Relaxed structures from a DFT study of O at the asymmetric 31° grain boundary (-5 -3 4)/(-3 2 1) in θ-CuAl2

They can include metastable forms and reference structures, such as a clean host or a free molecule. Learned potentials proposed many of the starting structures, and made any amorphous part.

The clean boundary (156 Al and 78 Cu atoms), relaxed in r2SCAN:
234
Lattice="9.7691 0 0 3.799 11.289 0 -3.321 -3.6684 30.6695" pbc="T T T"
Al 6.169 6.909 0.206
Al 10.505 5.023 0.253
Cu 4.942 4.651 0.371
Cu 11.715 10.306 0.386
Al 6.171 9.972 0.539
Al 10.503 8.083 0.566
Al 3.819 8.707 1.023
Al 9.254 10.607 1.015
Cu 1.253 2.71 1.166
Cu 8.043 8.387 1.184
Al 9.808 0.47 1.332
Al 5.475 2.318 1.291
Al 3.114 1.1 1.832
Al 8.574 2.964 1.779
Cu 4.368 6.389 1.931
Cu 7.352 0.724 1.966
Al 3.127 4.157 2.102
Al 8.584 6.059 2.084
Al 6.262 4.752 2.538
Al 11.662 6.68 2.545
Cu 10.458 4.433 2.747
Cu 7.45 10.105 2.777
Al 6.209 7.897 2.855
Al 11.664 9.728 2.903
Al 9.309 8.493 3.401
Al 4.98 10.399 3.372
Cu 6.759 2.44 3.506
Cu 3.767 8.142 3.5
Al 1.185 2.131 3.67
Al 5.559 0.199 3.751
Al 4.273 2.687 3.994
Al 8.657 0.861 4.186
Al 4.24 5.739 4.322
Cu 9.834 6.174 4.267
Cu 3.023 0.528 4.354
Al 8.677 3.825 4.444
Al 7.39 6.452 4.753
Cu 6.25 4.19 5.029
Al 1.807 4.55 5.09
Cu 3.219 9.924 5.11
Al 11.67 7.728 5.151
Al 7.446 9.514 5.27
Al 5.112 8.261 5.635
Cu 9.262 7.893 5.916
Al 10.523 10.163 5.877
Al 6.693 1.842 5.974
Cu 2.329 2.244 5.963
Al 1.307 -0.036 6.294
Al 4.216 3.782 6.374
Cu 5.588 5.979 6.408
Al 4.287 0.601 6.488
Al 9.334 5.489 6.637
Al 9.721 2.551 6.684
Cu 8.587 0.332 6.9
Al 3.198 6.256 6.938
Al 7.354 7.542 7.435
Al 3.275 9.19 7.43
Cu 8.673 9.717 7.555
Al 6.596 4.36 7.901
Al 10.777 7.64 7.85
Cu 5.275 2.229 8.014
Al 1.603 4.383 8.042
Cu 5.011 7.483 8.171
Al 2.699 1.934 8.458
Al 6.261 9.97 8.496
Al 7.71 1.952 8.618
Cu 8.952 4.135 8.616
Al 7.184 -0.962 8.704
Cu 4.043 4.327 8.702
Al 0.238 0.201 9.131
Al 4.768 0.199 9.357
Cu 2.74 6.246 9.438
Cu 7.652 6.094 9.459
Al 8.792 8.385 9.71
Al 3.868 8.437 9.973
Al 10.07 5.855 10.167
Cu 6.386 8.079 10.213
Al 0.334 2.781 10.311
Al 5.209 5.856 10.289
Cu 11.216 8.169 10.264
Al 5.217 2.859 10.415
Al 7.607 4.04 10.855
Al 2.658 4.115 10.851
Cu 1.436 -1.173 10.996
Cu 6.254 -1.158 11.032
Al 2.607 1.051 11.022
Al 7.497 1.044 11.115
Cu 0.182 0.727 11.736
Al -1.124 -1.413 11.838
Cu 5.037 0.729 11.819
Al 7.598 9.782 11.753
Al 7.63 6.687 11.945
Al 2.733 6.73 11.965
Al 5.142 7.969 12.472
Al 9.97 7.982 12.47
Cu 3.86 2.668 12.566
Cu 8.793 2.66 12.6
Al 5.136 4.855 12.743
Al 10.025 4.876 12.673
Al 1.436 2.364 13.286
Al 6.323 2.373 13.306
Cu 2.683 4.602 13.375
Cu 7.583 4.589 13.376
Al 1.44 -0.674 13.506
Al 6.315 -0.666 13.545
Al 3.786 0.558 14.022
Al 8.695 0.561 14.011
Cu 1.49 6.545 14.155
Cu 6.387 6.532 14.171
Al 7.633 8.758 14.238
Al 2.744 8.762 14.252
Al 3.94 6.256 14.867
Al 8.823 6.257 14.859
Cu 5.193 8.491 14.933
Cu 10.066 8.486 14.945
Al 3.94 3.197 15.08
Al 8.835 3.191 15.088
Al 1.412 4.43 15.582
Al 6.307 4.423 15.59
Cu 0.181 -0.866 15.724
Cu 5.054 -0.87 15.737
Al 1.424 1.364 15.811
Al 6.307 1.365 15.802
Al 2.614 -1.137 16.432
Al 7.503 -1.141 16.418
Cu 3.86 1.088 16.499
Cu 8.757 1.076 16.515
Al 6.461 7.063 16.648
Al 1.552 7.06 16.658
Al 3.932 8.286 17.124
Al 8.807 8.294 17.164
Cu 2.664 3.032 17.293
Cu 7.565 3.019 17.294
Al 3.924 5.248 17.364
Al 8.811 5.257 17.383
Al 5.111 2.765 17.926
Al 0.222 2.744 17.996
Cu 1.454 4.961 18.069
Cu 6.387 4.953 18.104
Al 0.277 -0.361 18.199
Al 5.105 -0.349 18.198
Al 2.617 0.934 18.724
Al 7.514 0.891 18.704
Al 11.371 9.034 18.831
Al 2.649 -2.162 18.916
Cu 5.21 6.892 18.851
Cu 10.066 6.893 18.934
Al 2.75 6.576 19.555
Al 7.64 6.57 19.647
Cu 3.993 8.778 19.637
Cu 8.811 8.794 19.673
Al 7.589 3.505 19.818
Al 2.64 3.581 19.814
Al 5.03 4.761 20.255
Cu -0.969 -0.548 20.406
Al 5.038 1.765 20.38
Al 9.913 4.84 20.359
Cu 3.861 -0.459 20.457
Al 0.177 1.766 20.502
Al 6.38 -0.816 20.697
Al 1.455 -0.764 20.96
Cu 7.507 1.374 21.232
Cu 2.595 1.526 21.211
Al 5.479 7.422 21.313
Al 10.009 7.419 21.539
Cu 6.204 3.294 21.967
Al 3.063 8.583 21.965
Cu 1.295 3.485 22.053
Al 2.537 5.668 22.052
Al 3.986 -2.349 22.173
Al 7.548 5.687 22.211
Cu 5.237 0.138 22.498
Al 8.644 3.238 22.628
Cu 4.972 5.391 22.656
Al -0.53 -0.019 22.819
Al 3.651 3.26 22.769
Cu 1.574 -2.096 23.114
Al 6.972 -1.569 23.239
Al 2.893 0.078 23.235
Al 7.049 1.364 23.732
Cu 1.66 7.288 23.77
Al 0.913 2.131 24.032
Al 0.526 5.07 23.985
Al 5.96 7.019 24.182
Cu 4.659 1.641 24.262
Al 6.031 3.838 24.296
Al 8.94 7.657 24.376
Cu 7.918 5.377 24.707
Al 3.554 5.779 24.695
Al -0.276 -2.543 24.792
Cu 0.985 -0.273 24.754
Al 5.135 -0.64 25.035
Al 2.801 -1.894 25.399
Al -1.423 -0.108 25.519
Cu 7.028 -2.304 25.56
Al 8.44 3.071 25.579
Cu 3.997 3.431 25.641
Al 2.857 1.169 25.916
Al 1.57 3.796 26.225
Al 6.007 1.882 26.347
Cu 7.224 7.093 26.315
Cu 0.413 1.447 26.402
Al 1.591 6.759 26.484
Al 5.974 4.934 26.676
Al 4.688 7.422 26.919
Al 9.062 5.489 27
Cu 6.48 -0.521 27.17
Cu 3.488 5.181 27.164
Al 5.268 -2.778 27.298
Al 0.938 -0.873 27.269
Al -1.417 -2.107 27.766
Al 4.038 -0.276 27.815
Cu 2.797 -2.484 27.893
Cu -0.211 3.188 27.923
Al -1.415 0.941 28.125
Al 3.986 2.869 28.131
Al 1.663 1.562 28.585
Al 7.12 3.464 28.567
Cu 5.879 1.231 28.738
Cu 2.895 6.897 28.703
Al 7.133 6.52 28.838
Al 1.673 4.657 28.891
Al 0.439 7.151 29.338
Al 4.772 5.303 29.378
Cu 2.204 -0.766 29.486
Cu 8.995 4.911 29.504
Al 6.429 -1.087 29.647
Al 0.994 -2.986 29.654
Al 4.076 -2.351 30.13
Al -0.256 -0.462 30.104
Cu -1.468 -2.685 30.283
Cu 5.305 2.97 30.299
Al -0.258 2.598 30.417
Al 4.078 0.712 30.463

The guest in the perfect crystal (96 Al, 48 Cu and 1 O atoms), relaxed in r2SCAN:
145
Lattice="12.9551 0 0 -0.4446 12.9475 0 -6.393 -6.3407 12.3674" pbc="T T T"
Al 3.409 2.219 0.248
Al 7.583 6.517 0.256
Al 11.618 10.842 0.263
Cu 8.555 0.088 0.39
Cu -0.241 4.38 0.389
Cu 3.99 8.652 0.411
Al 1.643 12.446 0.431
Al 6.253 3.644 0.535
Al 10.398 7.934 0.539
Al 6.261 0.995 1.038
Al 10.412 5.287 1.026
Al 1.645 9.403 0.991
Cu -0.215 0.196 1.157
Cu 3.946 4.522 1.172
Cu 8.111 8.84 1.172
Al 9.091 2.408 1.304
Al 0.298 6.699 1.302
Al 4.58 11.044 1.368
Al 11.75 2.484 1.793
Al 2.96 6.79 1.798
Al 7.19 11.129 1.813
Cu 3.928 0.338 1.927
Cu 8.116 4.676 1.942
Cu -0.656 9.012 1.921
Al 10.422 -0.392 2.074
Al 1.631 3.931 2.087
Al 5.818 8.223 2.097
Al 1.63 1.288 2.583
Al 5.807 5.574 2.577
Al 9.976 9.891 2.569
Cu 8.117 0.513 2.715
Cu -0.683 4.82 2.71
Cu 3.481 9.153 2.691
Al 4.474 2.682 2.853
Al 8.645 7.003 2.859
Al -0.139 11.324 2.858
Al 2.957 -1.533 3.35
Al 7.133 2.783 3.343
Al -1.646 7.1 3.337
Cu -0.671 0.651 3.479
Cu 3.501 4.969 3.49
Cu 7.673 9.277 3.493
Al 5.804 -0.102 3.625
Al 9.972 4.203 3.631
Al 1.185 8.499 3.644
Al 9.977 1.548 4.115
Al 1.184 5.855 4.12
Al 5.356 10.176 4.113
Cu -1.116 9.42 4.25
Cu 3.497 0.793 4.253
Cu 7.667 5.106 4.26
Al 8.649 -1.335 4.4
Al -0.142 2.978 4.397
Al 4.028 7.298 4.397
Al -1.649 -1.249 4.881
Al 2.517 3.069 4.884
Al 6.683 7.38 4.891
Cu 7.672 0.941 5.029
Cu -1.123 5.245 5.03
Cu 3.049 9.568 5.02
Al 1.189 0.179 5.16
Al 5.357 4.491 5.174
Al 9.534 8.807 5.171
Al 1.189 -2.484 5.646
Al 5.352 1.835 5.656
Al 9.528 6.155 5.663
Cu -1.121 1.08 5.8
Cu 3.048 5.392 5.803
Cu 7.222 9.717 5.798
Al 4.024 -1.051 5.942
Al -0.588 7.575 5.943
Al 8.194 3.268 5.952
Al 6.68 -0.953 6.426
Al -2.096 3.358 6.441
Al 2.069 7.671 6.427
Cu -1.118 -3.086 6.568
Cu 3.04 1.223 6.572
Cu 7.219 5.541 6.578
Al -3.429 0.469 6.717
Al 0.741 4.781 6.717
Al 4.907 9.093 6.706
Al -3.428 -2.184 7.198
Al 0.739 2.122 7.208
Al 4.916 6.441 7.21
Cu 3.043 -2.948 7.34
Cu 7.213 1.37 7.346
Cu -1.568 5.683 7.351
Al -0.591 -0.759 7.484
Al 3.568 3.55 7.486
Al 7.748 7.869 7.484
Al 2.066 -0.675 7.971
Al 6.222 3.64 7.954
Al -2.539 7.959 7.973
Cu 7.209 -2.795 8.103
Cu -1.567 1.514 8.122
Cu 2.605 5.833 8.115
Al 0.742 -3.564 8.255
Al 4.914 0.758 8.26
Al -3.872 5.061 8.252
Al 4.903 -1.901 8.74
Al -3.875 2.412 8.745
Al 0.286 6.728 8.751
Cu -1.56 -2.655 8.883
Cu 2.602 1.645 8.891
Cu 6.793 5.96 8.909
Al 7.748 -0.473 9.027
Al -1.006 3.835 9.018
Al 3.13 8.159 9.024
Al 6.225 -4.687 9.503
Al -2.542 -0.383 9.523
Al 1.638 3.927 9.518
Cu 2.597 -2.514 9.658
Cu 6.789 1.815 9.675
Cu -2.036 6.101 9.676
Al -3.873 -3.219 9.78
Al 0.287 1.039 9.809
Al 4.45 5.361 9.799
Al -4.315 7.128 10.236
Al 0.299 -1.615 10.297
Al 4.446 2.695 10.293
Cu 6.765 -2.374 10.427
Cu -2.033 1.955 10.444
Cu 2.147 6.263 10.431
Al -1.017 -4.491 10.565
Al 3.126 -0.198 10.575
Al 7.105 4.129 10.604
Al 1.632 -4.411 11.068
Al 5.78 -0.123 11.057
Cu -2 -2.233 11.209
Cu 2.148 2.073 11.211
Al -2.814 4.229 11.169
Cu 6.274 6.451 11.189
Al 4.459 -2.981 11.34
Al -4.311 1.199 11.33
Al -0.135 5.642 11.357
Al 4.447 -5.627 11.844
Al -4.319 -1.389 11.86
Al -0.137 2.982 11.854
Cu 2.16 -2.092 11.985
Cu 6.273 2.168 11.981
O -4.543 4.383 11.984
Cu -2.401 6.594 11.985
Al -5.647 -4.211 12.115
Al -1.463 0.072 12.125
Al 2.637 4.405 12.111

The guest in the perfect crystal (96 Al, 48 Cu and 1 O atoms), relaxed in r2SCAN:
145
Lattice="12.9551 0 0 -0.4446 12.9475 0 -6.393 -6.3407 12.3674" pbc="T T T"
Al 3.433 2.201 0.242
Al 7.581 6.489 0.231
Al 11.942 10.841 0.342
Cu 8.519 0.115 0.363
Cu -0.199 4.379 0.383
Cu 3.949 8.685 0.385
Al 6.26 3.631 0.514
Al 10.445 7.81 0.504
Al 1.665 12.254 0.531
Al 6.248 0.985 1.018
Al 10.437 5.223 1.034
Al 1.664 9.594 1.028
Cu -0.155 0.258 1.159
Cu 3.961 4.52 1.159
Cu 8.074 8.78 1.155
O 10.213 10.995 1.158
Al 9.109 2.401 1.289
Al 0.338 6.684 1.299
Al 4.437 11.017 1.284
Al 11.772 2.49 1.79
Al 2.991 6.788 1.797
Al 7.025 11.114 1.804
Cu 3.963 0.36 1.932
Cu 8.122 4.651 1.93
Al 10.45 -0.23 1.972
Cu -0.602 8.924 1.952
Al 1.661 3.915 2.077
Al 5.805 8.206 2.08
Al 10.008 9.674 2.532
Al 1.669 1.266 2.579
Al 5.82 5.558 2.568
Cu 8.148 0.467 2.698
Cu -0.646 4.794 2.713
Cu 3.518 9.111 2.713
Al 4.498 2.679 2.845
Al 8.661 6.971 2.844
Al -0.011 11.315 2.909
Al 7.158 2.755 3.334
Al -1.633 7.062 3.34
Al 3.043 -1.547 3.354
Cu -0.664 0.609 3.468
Cu 3.524 4.947 3.484
Cu 7.707 9.284 3.462
Al 5.83 -0.121 3.616
Al 9.994 4.202 3.629
Al 1.226 8.494 3.638
Al 9.993 1.559 4.125
Al 1.215 5.845 4.119
Al 5.384 10.162 4.11
Cu -1.111 9.425 4.232
Cu 3.525 0.784 4.256
Cu 7.68 5.092 4.251
Al 8.669 -1.352 4.4
Al -0.119 2.954 4.395
Al 4.053 7.274 4.4
Al -1.636 -1.261 4.891
Al 2.541 3.055 4.884
Al 6.717 7.372 4.878
Cu 7.692 0.922 5.02
Cu -1.091 5.24 5.032
Cu 3.081 9.548 5.035
Al 1.211 0.169 5.166
Al 5.38 4.474 5.173
Al 9.548 8.771 5.185
Al 1.208 -2.5 5.654
Al 5.385 1.819 5.656
Al 9.547 6.127 5.661
Cu -1.095 1.064 5.794
Cu 3.075 5.377 5.802
Cu 7.247 9.691 5.791
Al 4.057 -1.064 5.941
Al 8.221 3.249 5.938
Al -0.564 7.57 5.938
Al 6.714 -0.978 6.422
Al -2.075 3.34 6.426
Al 2.091 7.652 6.432
Cu -1.098 -3.108 6.562
Cu 3.079 1.212 6.571
Cu 7.24 5.517 6.571
Al -3.403 0.45 6.702
Al 0.765 4.763 6.715
Al 4.942 9.078 6.712
Al -3.403 -2.213 7.187
Al 0.76 2.107 7.197
Al 4.935 6.426 7.204
Cu 3.075 -2.959 7.339
Cu 7.242 1.351 7.341
Cu -1.545 5.664 7.344
Al -0.568 -0.779 7.483
Al 3.601 3.54 7.493
Al 7.775 7.847 7.484
Al 2.088 -0.682 7.968
Al 6.267 3.63 7.982
Al -2.523 7.942 7.968
Cu 7.245 -2.814 8.109
Cu -1.552 1.495 8.114
Cu 2.627 5.813 8.12
Al 0.759 -3.584 8.247
Al 4.934 0.741 8.259
Al -3.851 5.052 8.258
Al 4.935 -1.913 8.739
Al -3.853 2.394 8.75
Al 0.324 6.713 8.751
Cu -1.549 -2.677 8.881
Cu 2.621 1.642 8.888
Cu 6.795 5.955 8.892
Al 7.772 -0.488 9.026
Al -1.024 3.821 9.028
Al 3.155 8.14 9.025
Al 6.268 -4.717 9.515
Al -2.527 -0.403 9.512
Al 1.63 3.911 9.496
Cu 2.617 -2.524 9.644
Cu 6.796 1.785 9.664
Cu -1.987 6.104 9.656
Al -3.85 -3.293 9.796
Al 0.322 1.029 9.801
Al 4.491 5.333 9.792
Al 0.311 -1.63 10.281
Al 4.488 2.684 10.286
Al -4.306 7 10.292
Cu 6.803 -2.383 10.425
Cu -1.99 1.917 10.433
Cu 2.201 6.232 10.45
Al -1.017 -4.517 10.565
Al 3.156 -0.202 10.568
Al -5.598 4.107 10.559
Al 1.632 -4.415 11.044
Al 5.821 -0.112 11.064
Al -2.954 4.198 11.059
Cu -1.995 -2.243 11.199
Cu 2.197 2.086 11.217
Cu 6.327 6.373 11.217
Al 4.49 -2.947 11.322
Al -0.143 5.632 11.34
Al -4.305 1.31 11.35
Al 4.493 -5.548 11.778
Al -4.293 -1.344 11.839
Al -0.146 2.967 11.834
Cu 2.173 -2.102 11.968
Cu 6.33 2.226 11.985
Cu -2.445 6.535 11.972
Al -5.609 -4.22 12.107
Al -1.466 0.074 12.116
Al 2.513 4.4 12.145
